Relaxed surfaces of Ba2Y2O5 (C2/m)

Miller indices refer to the conventional cell with roughly a = 12.5 Å, b = 4.3 Å, c = 7.2 Å, beta = 123.8°. A slab's termination, or an adsorbate's site, needn't be the most stable one. Unless it was free, the lattice is the bulk crystal's, which may come from another functional.

A (100) slab (6 Ba, 15 O and 6 Y atoms), relaxed in r2SCAN:
27
Lattice="4.2991 0 0 0 7.0825 0 0 0 29.2688" pbc="T T F"
Ba 0 4.755 8.022
O 0 1.996 8.052
O 2.15 6.316 8.363
Y 2.15 1.413 8.504
O 2.15 3.677 9.521
Y 2.15 5.761 10.642
O 2.15 0.93 10.657
Ba 0 2.675 10.817
O 0 5.286 11.08
O 2.15 5.67 13.039
Ba 2.15 1.264 13.286
O 0 2.941 13.48
Y 0 5.157 13.493
O 0 0.23 14.634
Y 0 2.386 15.776
O 0 4.603 15.789
Ba 2.15 6.28 15.983
O 2.15 1.874 16.229
O 0 2.257 18.189
Ba 0 4.869 18.451
Y 2.15 1.782 18.627
O 2.15 6.614 18.612
O 2.15 3.866 19.747
Y 2.15 6.13 20.765
O 2.15 1.228 20.906
Ba 0 2.788 21.247
O 0 5.548 21.217

A (001) slab (12 Ba, 30 O and 12 Y atoms), relaxed in r2SCAN:
54
Lattice="4.2991 0 0 0 12.3456 0 0 0 33.4745" pbc="T T F"
Ba 2.15 1.072 8.074
O 0 11.909 8.131
Ba 0 9.486 8.508
O 0 2.208 9.425
O 2.15 8.555 9.489
O 0 5.802 10.1
Y 2.15 6.443 10.391
O 2.15 11.939 10.384
Y 0 0.189 10.462
Y 0 3.678 11.034
O 2.15 4.3 11.436
Y 2.15 9.833 11.423
O 0 10.321 11.389
O 0 1.478 12.224
O 2.15 7.585 12.206
Ba 2.15 2.282 13.567
Ba 0 8.378 13.711
O 2.15 10.102 13.735
O 0 3.956 13.844
Ba 2.15 5.551 13.888
Ba 0 11.796 13.957
O 2.15 0.215 15.388
O 0 6.415 15.409
O 2.15 3.483 16.045
O 0 9.715 16.023
Y 0 4.169 16.195
Y 2.15 10.331 16.275
Y 2.15 1.462 17.2
Y 0 7.623 17.279
O 2.15 8.31 17.43
O 0 2.078 17.452
O 0 5.377 18.065
O 2.15 11.577 18.086
Ba 0 12.343 19.517
Ba 2.15 6.242 19.586
O 0 7.837 19.631
O 2.15 1.691 19.739
Ba 0 3.415 19.764
Ba 2.15 9.51 19.907
O 2.15 4.208 21.268
O 0 10.314 21.251
O 2.15 7.493 22.038
O 0 1.472 22.086
Y 2.15 1.96 22.051
Y 0 8.115 22.44
Y 0 11.604 23.013
Y 2.15 5.35 23.083
O 2.15 12.199 23.09
O 0 5.991 23.374
O 2.15 3.237 23.985
O 0 9.585 24.049
Ba 0 2.307 24.967
O 0 12.229 25.343
Ba 2.15 10.721 25.4
